Relaxed structures from a DFT study of the (20-21)[1-210] symmetric tilt grain boundary in hcp Ti

They can include metastable forms and reference structures, such as a clean host or a free molecule. Learned potentials proposed many of the starting structures, and made any amorphous part.

One form of the boundary (Ti44), relaxed in r2SCAN:
{"group": "P2_1/c", "cell": {"a": 2.936, "b": 26.901, "c": 9.73, "beta": 98.68}, "sites": [["Ti", "4e", 0.0182, 0.6335, 0.5229], ["Ti", "4e", 0.0425, 0.2266, 0.3023], ["Ti", "4e", 0.0736, 0.0486, 0.1615], ["Ti", "4e", 0.1387, 0.5946, 0.8031], ["Ti", "4e", 0.2184, 0.6776, 0.9852], ["Ti", "4e", 0.2264, 0.0872, 0.4412], ["Ti", "4e", 0.3162, 0.0037, 0.6278], ["Ti", "4e", 0.4042, 0.6389, 0.2709], ["Ti", "4e", 0.4107, 0.2282, 0.0514], ["Ti", "4e", 0.4251, 0.1846, 0.767], ["Ti", "4e", 0.4532, 0.0424, 0.9073]]}

The cleaved cell (Ti44, net moment 1 μB), relaxed in r2SCAN:
44
Lattice="2.9357 0 0 -1.4679 9.6187 0 0 0 39.9006" pbc="T T F"
Ti 1.111 0.491 7.083
Ti 1.108 7.645 7.255
Ti 1.111 5.001 8.192
Ti -0.357 2.479 8.526
Ti 1.112 9.466 9.414
Ti -0.358 7.004 9.574
Ti -0.357 4.333 10.58
Ti 1.113 1.841 10.891
Ti -0.354 8.766 11.867
Ti 1.108 6.306 12.056
Ti 1.114 3.644 13.087
Ti 2.588 1.168 13.312
Ti 1.107 8.104 14.333
Ti -0.374 5.658 14.508
Ti -0.346 2.971 15.541
Ti 1.137 0.507 15.755
Ti -0.365 7.432 16.787
Ti 1.064 5.005 16.931
Ti 1.167 2.301 17.98
Ti 1.21 9.471 18.16
Ti -0.555 4.334 19.293
Ti 0.977 6.771 19.285
Ti 0.243 1.961 20.615
Ti 0.179 9.143 20.608
Ti 0.476 4.662 21.741
Ti -1.034 7.11 21.921
Ti 0.33 0.195 22.969
Ti 1.837 2.623 23.114
Ti 1.871 5.317 24.146
Ti 0.388 7.781 24.36
Ti 1.828 0.848 25.392
Ti 0.373 3.294 25.568
Ti 0.386 5.977 26.588
Ti -1.087 8.453 26.813
Ti 0.374 1.497 27.845
Ti 1.848 3.957 28.034
Ti 1.847 6.65 29.009
Ti 0.377 9.142 29.321
Ti 1.843 2.194 30.327
Ti 0.378 4.657 30.487
Ti 0.377 7.288 31.375
Ti 0.378 0.191 31.708
Ti 0.374 2.836 32.645
Ti 1.845 5.3 32.818
